Relaxed structures from a DFT study of the intrinsic stacking fault on (111) in a random fcc Cu0.917Mg0.083 alloy

They can include metastable forms and reference structures, such as a clean host or a free molecule. Learned potentials proposed many of the starting structures, and made any amorphous part.

The alloy (Cu66Mg6), relaxed in r2SCAN:
72
Lattice="7.6895 -4.4395 0 0 8.8791 0 1.2816 0.7399 12.5497" pbc="T T T"
Cu 1.252 0.736 1.025
Cu 3.889 0.748 0.996
Cu 2.566 2.968 1.017
Mg 1.273 5.208 1.044
Cu 3.878 5.207 1.043
Cu 5.14 -1.509 1.073
Cu 7.67 -1.546 1.055
Cu 6.379 0.698 1.11
Cu 5.106 2.971 1.093
Cu 7.666 3.012 1.099
Cu 6.39 5.157 1.061
Cu 2.596 7.477 1.065
Cu 3.888 -0.759 3.126
Cu 6.418 -0.766 3.136
Mg 2.563 1.478 3.135
Cu 5.176 1.488 3.132
Cu 3.86 3.763 3.089
Cu 1.245 8.09 3.132
Cu 7.635 -2.99 3.152
Cu 7.672 1.477 3.211
Cu 1.215 3.688 3.152
Cu 6.394 3.692 3.163
Cu 5.124 5.924 3.158
Cu 2.591 5.987 3.157
Cu 6.423 -2.213 5.234
Cu 2.509 -0.084 5.2
Cu 5.146 -0.003 5.16
Cu 7.65 -0.022 5.239
Cu 3.913 2.238 5.202
Mg 2.57 4.439 5.244
Cu 7.681 4.425 5.226
Cu 5.178 4.475 5.22
Cu 1.261 2.16 5.304
Cu 6.395 2.222 5.256
Cu 1.229 6.668 5.253
Cu 3.889 6.714 5.261
Cu 5.174 -1.492 7.328
Cu 7.704 -1.479 7.332
Cu 1.207 0.71 7.329
Mg 3.785 0.697 7.25
Cu 6.444 0.724 7.283
Cu 7.653 2.948 7.334
Cu 5.123 3.036 7.287
Cu 6.412 5.208 7.302
Cu 2.521 7.309 7.312
Cu 2.552 2.961 7.392
Cu 1.265 5.161 7.358
Cu 3.877 5.212 7.369
Cu 7.691 -2.965 9.422
Cu 3.845 -0.797 9.423
Cu 6.439 -0.777 9.413
Cu 7.75 1.442 9.377
Cu 1.279 3.673 9.425
Cu 3.82 3.743 9.414
Cu 6.409 3.792 9.371
Cu 2.553 5.918 9.436
Cu 5.141 5.941 9.417
Cu 1.317 8.149 9.361
Cu 2.511 1.471 9.461
Mg 5.185 1.52 9.492
Cu 5.121 -1.458 11.522
Cu 7.695 -1.511 11.518
Cu 1.283 0.77 11.518
Cu 3.826 0.75 11.545
Mg 7.687 2.939 11.502
Cu 2.582 2.967 11.51
Cu 1.285 5.097 11.482
Cu 3.869 5.211 11.463
Cu 6.386 5.228 11.518
Cu 2.603 7.46 11.482
Cu 6.446 0.645 11.561
Cu 5.088 3.036 11.553

The alloy (Cu66Mg6), relaxed in r2SCAN:
72
Lattice="7.6895 -4.4395 0 0 8.8791 0 -1.2816 0.7399 12.5552" pbc="T T T"
Cu 6.329 -0.671 1.013
Cu 1.358 3.753 1.03
Cu 0.008 5.977 1.03
Cu 1.351 -0.78 1.104
Cu 3.846 -0.737 1.075
Cu 2.602 1.483 1.067
Cu 5.123 1.486 1.091
Cu 3.845 3.686 1.059
Cu 6.376 3.662 1.085
Cu 2.575 5.917 1.073
Cu 5.085 5.931 1.053
Mg -0.001 1.576 1.169
Mg -0.018 4.431 3.136
Cu 2.608 4.436 3.149
Cu 5.12 4.442 3.093
Cu 3.831 -2.206 3.152
Cu 6.303 -2.191 3.188
Cu 2.564 0.024 3.159
Cu 5.055 0.035 3.173
Cu 3.837 2.238 3.162
Cu 6.387 2.259 3.179
Cu 1.325 6.666 3.163
Cu 0.042 8.814 3.165
Cu 1.319 2.193 3.254
Cu 2.577 -1.446 5.213
Cu 5.105 2.918 5.223
Cu 3.834 5.18 5.181
Mg 6.423 5.153 5.245
Cu 0.052 7.308 5.247
Cu 5.086 -1.413 5.257
Cu 1.325 0.734 5.275
Cu 3.827 0.774 5.264
Cu 6.37 0.751 5.295
Cu 0.003 2.97 5.324
Cu 2.545 2.979 5.252
Cu 1.288 5.157 5.259
Cu 3.84 3.637 7.243
Cu 5.162 -2.876 7.322
Cu 1.27 -0.72 7.312
Cu 3.86 -0.673 7.349
Cu 6.404 -0.718 7.344
Cu 2.544 1.478 7.344
Cu 6.448 3.624 7.318
Cu 0.005 1.466 7.408
Cu 5.117 1.497 7.369
Cu 1.257 3.645 7.373
Cu -0.03 5.894 7.359
Mg 2.588 5.915 7.364
Mg 5.051 4.407 9.328
Cu 6.427 -2.153 9.414
Cu 2.557 -0.031 9.414
Cu 5.134 0.02 9.429
Cu 3.787 2.155 9.419
Cu 0 4.453 9.427
Cu 0.055 8.835 9.4
Cu 3.851 -2.163 9.493
Cu 1.27 2.181 9.461
Cu 6.423 2.184 9.463
Cu 2.487 4.38 9.477
Cu 1.272 6.657 9.467
Cu 2.555 -1.466 11.538
Cu 5.109 -1.438 11.504
Cu 1.344 0.739 11.534
Cu 3.83 0.731 11.499
Cu 6.418 0.711 11.538
Cu 5.094 2.875 11.534
Cu 0.066 3.015 11.498
Cu 2.591 2.955 11.539
Mg 6.463 5.146 11.531
Cu 1.302 5.193 11.523
Cu 0.029 7.344 11.528
Cu 3.802 5.194 11.561

The alloy (Cu66Mg6), relaxed in r2SCAN:
72
Lattice="7.6895 -4.4395 0 0 8.8791 0 0 -1.4798 12.5619" pbc="T T T"
Cu 2.604 -1.527 1.037
Cu 7.669 -1.449 1.034
Cu 6.415 0.71 1.047
Cu 2.634 3.028 1.036
Cu 5.155 2.984 1.036
Cu 6.364 -3.663 1.098
Cu 5.127 -1.47 1.056
Mg 1.382 0.727 1.072
Cu 3.93 0.741 1.061
Cu 7.675 2.88 1.085
Cu 1.288 5.144 1.069
Cu 3.857 5.203 1.073
Cu 7.645 -4.447 3.136
Cu 3.86 2.216 3.127
Cu 6.357 2.204 3.097
Cu 1.335 6.659 3.102
Cu 3.875 -2.202 3.153
Cu 6.37 -2.177 3.164
Cu 2.587 -0.054 3.218
Cu 5.116 0.003 3.158
Cu 7.657 0.097 3.167
Cu 5.137 4.437 3.158
Cu 2.631 4.5 3.156
Mg 1.263 2.32 3.257
Cu 6.397 -3.63 5.231
Cu 6.37 0.701 5.228
Cu 3.808 0.752 5.229
Cu 5.106 2.957 5.191
Cu 1.341 5.098 5.224
Cu 3.879 5.211 5.226
Mg 0.015 7.364 5.213
Cu 2.61 -1.497 5.263
Cu 5.111 -1.447 5.266
Cu 7.639 -1.438 5.337
Cu 1.287 0.748 5.319
Cu 2.593 2.959 5.306
Cu 5.093 1.409 7.23
Cu 5.158 -2.894 7.34
Cu 3.818 -0.746 7.342
Cu 0.001 1.51 7.343
Cu 6.451 3.787 7.3
Cu 0.033 5.847 7.299
Cu 2.548 5.937 7.309
Cu 1.285 -0.756 7.385
Cu 6.388 -0.714 7.393
Cu 2.535 1.43 7.373
Cu 1.255 3.69 7.374
Mg 3.881 3.704 7.405
Mg 6.305 2.177 9.294
Cu 3.847 -2.266 9.394
Cu 6.418 -2.204 9.442
Cu 5.052 -0.075 9.438
Cu 0.015 0.068 9.396
Cu 1.272 2.244 9.428
Cu 1.319 6.62 9.385
Cu 2.536 -0.038 9.453
Cu 3.746 2.156 9.501
Cu 0.008 4.417 9.468
Cu 2.543 4.447 9.497
Cu 5.154 4.498 9.518
Cu 6.412 -3.665 11.546
Cu 2.639 -1.518 11.468
Cu 5.132 -1.517 11.513
Cu 3.837 0.706 11.547
Cu 6.359 0.66 11.537
Cu 1.313 0.809 11.492
Mg 7.657 2.947 11.496
Cu 0.004 2.963 11.525
Cu 2.545 2.984 11.544
Cu 3.851 5.173 11.539
Cu 5.038 2.959 11.553
Cu 1.283 5.157 11.555

The alloy (Cu66Mg6), relaxed in r2SCAN:
72
Lattice="7.6895 -4.4395 0 0 8.8791 0 1.2816 0.7399 12.5492" pbc="T T T"
Cu 7.642 -1.465 0.995
Cu 3.951 0.746 1.045
Cu 2.662 3.016 1
Cu 1.281 5.193 1.019
Cu 2.569 7.381 1.036
Cu 5.106 -1.481 1.054
Cu 6.443 0.714 1.066
Cu 7.678 2.905 1.099
Cu 5.169 2.961 1.054
Cu 3.817 5.202 1.078
Cu 6.321 5.195 1.099
Mg 1.364 0.806 1.208
Cu 3.807 -0.713 3.134
Cu 6.34 -0.728 3.134
Cu 5.203 1.494 3.145
Cu 3.941 3.722 3.131
Cu 2.566 5.941 3.138
Cu 7.533 -2.932 3.159
Cu 2.769 1.527 3.186
Cu 7.686 1.473 3.162
Mg 1.297 3.656 3.152
Cu 6.447 3.707 3.154
Cu 5.065 5.954 3.161
Cu 1.282 8.044 3.17
Cu 5.119 -1.452 5.213
Mg 1.294 0.753 5.189
Cu 5.118 2.949 5.229
Cu 7.678 2.911 5.245
Cu 3.802 5.149 5.214
Cu 6.355 5.154 5.21
Cu 7.608 -1.443 5.287
Cu 3.919 0.74 5.265
Cu 6.423 0.746 5.257
Cu 2.617 2.982 5.309
Cu 1.274 5.204 5.286
Cu 2.615 7.345 5.251
Cu 7.721 -2.896 7.323
Cu 3.826 -0.708 7.321
Cu 5.112 1.474 7.348
Cu 6.385 3.624 7.252
Cu 1.278 3.717 7.321
Cu 1.31 8.087 7.307
Cu 6.416 -0.679 7.363
Cu 2.569 1.477 7.377
Cu 7.683 1.489 7.37
Cu 3.826 3.652 7.367
Cu 2.528 5.91 7.356
Mg 5.131 5.916 7.361
Mg 7.596 4.4 9.331
Cu 2.599 -0.02 9.391
Cu 5.12 -0.034 9.417
Cu 7.698 0.008 9.431
Cu 6.353 2.144 9.43
Cu 3.827 2.191 9.447
Cu 1.296 2.288 9.393
Cu 2.555 4.46 9.405
Cu 6.412 -2.167 9.501
Cu 5.035 4.388 9.485
Cu 1.289 6.634 9.452
Cu 3.82 6.672 9.473
Cu 5.117 -1.479 11.536
Cu 7.673 -1.454 11.521
Cu 3.919 0.732 11.498
Cu 6.425 0.708 11.512
Mg 1.279 0.756 11.535
Cu 5.144 2.934 11.519
Cu 7.659 2.886 11.545
Cu 2.605 3.032 11.483
Cu 1.285 5.179 11.503
Cu 3.825 5.208 11.517
Cu 2.561 7.395 11.52
Cu 6.32 5.181 11.563

The alloy (Cu66Mg6), relaxed in r2SCAN:
72
Lattice="7.6895 -4.4395 0 0 8.8791 0 -1.2816 0.7399 12.5563" pbc="T T T"
Cu -0.05 2.983 0.977
Cu 2.658 3.012 1.003
Cu 5.162 2.96 1.038
Cu 1.282 5.208 1.011
Cu 2.582 7.38 1.033
Cu 5.113 -1.483 1.059
Cu 3.936 0.748 1.058
Cu 6.438 0.724 1.071
Cu 3.829 5.195 1.086
Cu 6.34 5.2 1.09
Cu -0.003 7.358 1.096
Mg 1.363 0.806 1.152
Cu 3.842 -0.733 3.12
Cu 6.35 -0.725 3.134
Cu 5.138 1.484 3.135
Mg 1.274 3.682 3.113
Cu 3.907 3.686 3.133
Cu 6.404 3.693 3.113
Cu 2.594 5.942 3.134
Cu 2.628 1.446 3.246
Cu -0.077 1.489 3.156
Cu -0.025 5.947 3.161
Cu 5.119 5.921 3.164
Cu 1.32 8.085 3.162
Cu 3.877 -2.199 5.192
Cu 6.425 -2.137 5.223
Mg 0.006 -0.002 5.249
Cu 5.127 0.01 5.23
Cu 3.858 2.196 5.241
Cu 6.365 2.184 5.226
Cu 2.589 4.42 5.214
Cu 5.075 4.442 5.24
Cu 1.293 6.597 5.208
Cu 2.62 -0.05 5.274
Cu 1.318 2.23 5.297
Cu -0.003 4.465 5.283
Cu 5.199 -2.91 7.253
Cu 6.407 -0.693 7.328
Cu 2.533 1.433 7.349
Cu 3.778 3.583 7.277
Cu 6.391 3.664 7.315
Cu -0.039 5.959 7.336
Cu 1.294 -0.738 7.373
Cu 3.898 -0.708 7.353
Cu -0.019 1.5 7.379
Cu 5.119 1.485 7.356
Cu 1.24 3.655 7.354
Mg 2.595 5.899 7.362
Mg 5.015 4.42 9.318
Cu 6.41 -2.136 9.388
Cu 0.033 -0.016 9.389
Cu 2.575 -0.036 9.431
Cu 5.134 0.022 9.44
Cu 3.79 2.144 9.436
Cu 1.258 2.189 9.444
Cu -0.012 4.477 9.4
Cu 3.852 -2.163 9.494
Cu 6.412 2.213 9.452
Cu 2.461 4.384 9.489
Cu 1.263 6.666 9.483
Mg 6.397 -3.682 11.514
Cu 5.105 -1.448 11.52
Cu 1.358 0.728 11.493
Cu 3.862 0.715 11.53
Cu 6.412 0.752 11.501
Cu 2.577 2.931 11.522
Cu 5.099 2.894 11.547
Cu 0.038 3.04 11.472
Cu 1.262 5.208 11.526
Cu 0.002 7.402 11.522
Cu 2.559 7.398 11.541
Cu 3.754 5.185 11.563

The alloy (Cu66Mg6), relaxed in r2SCAN:
72
Lattice="7.6895 -4.4395 0 0 8.8791 0 0 -1.4798 12.5573" pbc="T T T"
Cu 2.577 -1.499 1.028
Cu 7.629 -1.462 0.977
Cu 2.664 3.006 0.992
Cu 5.166 2.96 1.033
Cu 1.286 5.203 1.002
Cu 6.337 -3.676 1.089
Cu 5.108 -1.478 1.051
Cu 6.442 0.723 1.085
Cu 3.936 0.763 1.055
Cu 3.828 5.197 1.07
Cu 0.006 7.349 1.091
Mg 1.352 0.803 1.179
Cu 3.832 -0.72 3.108
Cu 6.342 -0.73 3.144
Cu 5.142 1.495 3.143
Mg 1.276 3.676 3.092
Cu 3.905 3.696 3.116
Cu 6.416 3.692 3.096
Cu 2.592 5.937 3.131
Cu 5.104 -2.941 3.15
Cu 7.594 -2.944 3.178
Cu 1.323 -0.805 3.181
Cu 2.634 1.461 3.248
Cu 7.681 1.504 3.173
Cu 3.842 -2.177 5.189
Cu 5.1 0.019 5.208
Cu 7.662 -0.019 5.245
Cu 3.849 2.249 5.247
Cu 6.397 2.174 5.217
Cu 2.57 4.423 5.217
Cu 5.108 4.451 5.166
Cu 6.358 -2.176 5.262
Mg 0.012 -0.014 5.259
Cu 2.616 0.007 5.262
Cu 1.293 2.234 5.289
Cu 1.328 6.57 5.253
Cu 5.141 2.963 7.235
Cu 7.67 -1.52 7.335
Cu 2.554 -1.411 7.315
Cu 5.123 -1.439 7.325
Cu 6.393 0.68 7.267
Cu 3.874 0.771 7.347
Cu 2.532 2.937 7.333
Cu 1.207 5.134 7.337
Mg 3.822 5.199 7.34
Cu 0.042 7.361 7.329
Cu 6.419 -3.71 7.383
Cu 1.329 0.758 7.381
Mg 6.326 2.166 9.335
Cu 6.387 -2.222 9.43
Cu 5.084 -0.068 9.433
Cu 0.025 0.05 9.397
Cu 2.554 -0.008 9.444
Cu 7.682 -0.038 9.435
Cu 1.253 2.238 9.426
Cu 3.757 2.236 9.417
Cu 1.366 6.633 9.378
Cu 3.858 -2.21 9.468
Cu 2.53 4.422 9.468
Cu 5.116 4.445 9.49
Cu 6.382 -3.679 11.509
Cu 2.641 -1.475 11.52
Cu 5.151 -1.498 11.545
Cu 7.688 -1.476 11.506
Cu 3.867 0.735 11.491
Cu 1.321 0.813 11.491
Cu 2.553 2.98 11.515
Cu 1.287 5.172 11.508
Cu 3.837 5.179 11.531
Mg 0.004 7.409 11.521
Cu 6.388 0.667 11.552
Cu 5.046 2.96 11.56

The alloy (Cu66Mg6), relaxed in r2SCAN:
72
Lattice="7.6895 -4.4395 0 0 8.8791 0 1.2816 0.7399 12.5511" pbc="T T T"
Cu 7.621 -1.464 0.99
Cu 2.639 3.009 1.02
Cu 5.157 2.957 1.031
Cu 1.283 5.197 1.012
Cu 2.582 7.376 1.035
Cu 5.105 -1.478 1.058
Cu 3.924 0.747 1.072
Cu 6.431 0.72 1.09
Mg 1.333 0.785 1.134
Cu 7.697 2.908 1.081
Cu 3.824 5.196 1.073
Cu 6.342 5.201 1.08
Cu 3.836 -0.725 3.123
Cu 6.34 -0.725 3.149
Cu 5.133 1.496 3.148
Mg 1.263 3.682 3.12
Cu 3.898 3.696 3.122
Cu 6.413 3.69 3.083
Cu 2.594 5.936 3.13
Cu 5.11 5.93 3.148
Cu 7.604 -2.951 3.166
Cu 2.619 1.458 3.234
Cu 7.673 1.511 3.171
Cu 1.325 8.076 3.165
Cu 6.373 -2.164 5.238
Cu 5.112 0.027 5.229
Cu 3.843 2.248 5.246
Cu 6.387 2.179 5.22
Cu 2.574 4.425 5.228
Cu 5.117 4.436 5.17
Mg 7.707 4.412 5.244
Cu 1.332 6.57 5.237
Cu 3.856 6.695 5.19
Cu 2.613 0.002 5.255
Cu 7.654 0.007 5.272
Cu 1.293 2.228 5.299
Cu 7.684 -1.461 7.313
Cu 5.14 -1.411 7.318
Cu 3.846 0.749 7.313
Cu 6.399 0.75 7.338
Cu 2.546 2.923 7.332
Cu 5.151 2.922 7.272
Cu 7.714 2.886 7.32
Cu 1.25 5.151 7.336
Mg 3.863 5.188 7.341
Cu 6.432 5.242 7.314
Cu 2.548 7.431 7.291
Cu 1.291 0.734 7.396
Cu 7.663 -2.871 9.365
Cu 3.823 -0.745 9.4
Cu 6.393 -0.716 9.412
Cu 5.108 1.444 9.402
Cu 7.706 1.415 9.43
Cu 2.598 1.483 9.394
Cu 1.286 3.683 9.415
Cu 3.813 3.657 9.444
Mg 6.416 3.717 9.436
Cu 2.537 5.908 9.449
Cu 1.324 8.062 9.368
Cu 5.121 6.006 9.469
Mg 1.214 0.708 11.431
Cu 5.123 -1.456 11.525
Cu 7.641 -1.444 11.498
Cu 3.896 0.729 11.488
Cu 6.41 0.742 11.517
Cu 5.099 2.922 11.548
Cu 2.566 3.012 11.496
Cu 1.286 5.171 11.513
Cu 3.847 5.178 11.495
Cu 2.594 7.374 11.509
Cu 7.697 2.865 11.563
Cu 6.326 5.217 11.574
